Relaxed crystal structures

V3Te3I (P3m1), relaxed in r2SCAN+D4:
{"group": "P3m1", "cell": {"a": 4.037, "c": 12.944}, "sites": [["I", "1b", "1/3", "2/3", 0.13], ["V", "1a", 0, 0, 0.256], ["Te", "1c", "2/3", "1/3", 0.3783], ["V", "1a", 0, 0, 0.5014], ["Te", "1b", "1/3", "2/3", 0.6208], ["V", "1a", 0, 0, 0.7515], ["Te", "1c", "2/3", "1/3", 0.8613]]}

BiV2Te3I (P3m1), relaxed in r2SCAN+D4:
{"group": "P3m1", "cell": {"a": 4.225, "c": 13.419}, "sites": [["I", "1b", "1/3", "2/3", 0.12], ["V", "1a", 0, 0, 0.2368], ["Te", "1c", "2/3", "1/3", 0.3458], ["V", "1a", 0, 0, 0.4558], ["Te", "1b", "1/3", "2/3", 0.5675], ["Bi", "1c", "2/3", "1/3", 0.7324], ["Te", "1a", 0, 0, 0.8635]]}

V2AsTe3I (P3m1), relaxed in r2SCAN+D4:
{"group": "P3m1", "cell": {"a": 4.054, "c": 13.372}, "sites": [["I", "1b", "1/3", "2/3", 0.12], ["V", "1a", 0, 0, 0.2431], ["Te", "1c", "2/3", "1/3", 0.3599], ["V", "1a", 0, 0, 0.4768], ["Te", "1b", "1/3", "2/3", 0.5973], ["As", "1c", "2/3", "1/3", 0.7443], ["Te", "1a", 0, 0, 0.8573]]}

V6MoSe14 (Cm), relaxed in r2SCAN+D4:
{"group": "Cm", "cell": {"a": 40.48, "b": 3.332, "c": 6.688, "beta": 106.76}, "sites": [["Mo", "2a", 0.0006, 0, 0.0008], ["V", "2a", 0.1427, 0, 0.0008], ["V", "2a", 0.2858, 0, -0.0015], ["V", "2a", 0.4293, 0, -0.0007], ["V", "2a", 0.5703, 0, 0.0014], ["V", "2a", 0.7142, 0, -0.0007], ["V", "2a", 0.8573, 0, -0.0017], ["Se", "2a", 0.0607, 0, 0.2525], ["Se", "2a", 0.2022, 0, 0.2465], ["Se", "2a", 0.3451, 0, 0.245], ["Se", "2a", 0.4882, 0, 0.2539], ["Se", "2a", 0.6304, 0, 0.2459], ["Se", "2a", 0.7737, 0, 0.2453], ["Se", "2a", 0.9165, 0, 0.2452], ["Se", "2a", 0.0368, 0, 0.75], ["Se", "2a", 0.1785, 0, 0.7537], ["Se", "2a", 0.3217, 0, 0.7525], ["Se", "2a", 0.4642, 0, 0.7473], ["Se", "2a", 0.6071, 0, 0.7567], ["Se", "2a", 0.7501, 0, 0.7529], ["Se", "2a", 0.8932, 0, 0.7534]]}

Ta3V3MoSe14 (R3), relaxed in r2SCAN+D4:
{"group": "R3", "cell": {"a": 9.001, "c": 19.545}, "sites": [["Mo", "3a", 0, 0, -0.0001], ["V", "9b", 0.1441, 0.4295, -0.0001], ["Ta", "9b", 0.4228, 0.2844, 0.0001], ["Se", "3a", 0, 0, 0.7515], ["Se", "3a", 0, 0, 0.5821], ["Se", "9b", 0.2338, 0.0421, 0.0832], ["Se", "9b", 0.234, 0.0423, 0.9165], ["Se", "9b", 0.3804, 0.4807, 0.0825], ["Se", "9b", 0.3803, 0.4805, 0.9172]]}

V6MoSe14 (P63/m), relaxed in r2SCAN+D4:
{"group": "P6_3/m", "cell": {"a": 8.82, "c": 12.968}, "sites": [["Mo", "2d", "2/3", "1/3", 0.25], ["V", "6h", 0.8095, 0.7608, 0.25], ["V", "6h", 0.095, 0.6191, 0.25], ["Se", "4f", "1/3", "2/3", 0.128], ["Se", "12i", 0.9068, 0.3817, 0.1263], ["Se", "12i", 0.0495, 0.8115, 0.1282]]}

V6MoS14 (P63/m), relaxed in r2SCAN+D4:
{"group": "P6_3/m", "cell": {"a": 8.405, "c": 12.199}, "sites": [["Mo", "2d", "2/3", "1/3", 0.25], ["V", "6h", 0.8093, 0.7609, 0.25], ["V", "6h", 0.0947, 0.619, 0.25], ["S", "4f", "1/3", "2/3", 0.1293], ["S", "12i", 0.9078, 0.3818, 0.127], ["S", "12i", 0.0492, 0.8113, 0.1294]]}

V6MoSe14 (R3), relaxed in r2SCAN+D4:
{"group": "R3", "cell": {"a": 8.825, "c": 19.353}, "sites": [["Mo", "3a", 0, 0, 0.0001], ["V", "9b", 0.1427, 0.4274, 0], ["V", "9b", 0.4284, 0.2858, 0], ["Se", "3a", 0, 0, 0.7483], ["Se", "3a", 0, 0, 0.5849], ["Se", "9b", 0.2401, 0.0485, 0.0828], ["Se", "9b", 0.2401, 0.0486, 0.9171], ["Se", "9b", 0.3827, 0.4781, 0.0815], ["Se", "9b", 0.3828, 0.4782, 0.9183]]}

V6MoSe11S3 (R3), relaxed in r2SCAN+D4:
{"group": "R3", "cell": {"a": 8.733, "c": 19.175}, "sites": [["Mo", "3a", 0, 0, -0.002], ["V", "9b", 0.14, 0.4244, 0.0005], ["V", "9b", 0.4248, 0.2813, 0.0002], ["Se", "3a", 0, 0, 0.7492], ["Se", "3a", 0, 0, 0.5845], ["S", "9b", 0.236, 0.0472, 0.075], ["Se", "9b", 0.2405, 0.0475, 0.9134], ["Se", "9b", 0.3823, 0.4763, 0.0827], ["Se", "9b", 0.3821, 0.4777, 0.9178]]}

V6WSe11S3 (R3), relaxed in r2SCAN+D4:
{"group": "R3", "cell": {"a": 8.734, "c": 19.19}, "sites": [["W", "3a", 0, 0, -0.0015], ["V", "9b", 0.1406, 0.4246, 0.0005], ["V", "9b", 0.4252, 0.2822, 0.0002], ["Se", "3a", 0, 0, 0.7491], ["Se", "3a", 0, 0, 0.5845], ["S", "9b", 0.2352, 0.0471, 0.0751], ["Se", "9b", 0.2401, 0.0476, 0.9137], ["Se", "9b", 0.3829, 0.477, 0.0827], ["Se", "9b", 0.3826, 0.4783, 0.9178]]}

V6MoSe11S3 (R3), relaxed in r2SCAN+rVV10:
{"group": "R3", "cell": {"a": 8.726, "c": 19.006}, "sites": [["Mo", "3a", 0, 0, -0.002], ["V", "9b", 0.1399, 0.4242, 0.0005], ["V", "9b", 0.4244, 0.2811, 0.0001], ["Se", "3a", 0, 0, 0.7497], ["Se", "3a", 0, 0, 0.5837], ["S", "9b", 0.2361, 0.0472, 0.0758], ["Se", "9b", 0.2405, 0.0474, 0.9126], ["Se", "9b", 0.3821, 0.4762, 0.0834], ["Se", "9b", 0.3821, 0.4776, 0.9169]]}

V6WSe10S4 (R3), relaxed in r2SCAN+rVV10:
{"group": "R3", "cell": {"a": 8.699, "c": 18.954}, "sites": [["W", "3a", 0, 0, -0.0008], ["V", "9b", 0.1408, 0.4241, 0.0007], ["V", "9b", 0.429, 0.2828, -0.0001], ["S", "3a", 0, 0, 0.7415], ["Se", "3a", 0, 0, 0.5805], ["S", "9b", 0.2371, 0.0485, 0.0764], ["Se", "9b", 0.2396, 0.0473, 0.9127], ["Se", "9b", 0.3844, 0.4763, 0.0837], ["Se", "9b", 0.3833, 0.4787, 0.9167]]}

V3Se3I (P3m1), relaxed in r2SCAN+D4:
{"group": "P3m1", "cell": {"a": 3.769, "c": 12.406}, "sites": [["I", "1b", "1/3", "2/3", 0.13], ["V", "1a", 0, 0, 0.27], ["Se", "1c", "2/3", "1/3", 0.3891], ["V", "1a", 0, 0, 0.5102], ["Se", "1b", "1/3", "2/3", 0.6263], ["V", "1a", 0, 0, 0.758], ["Se", "1c", "2/3", "1/3", 0.8587]]}
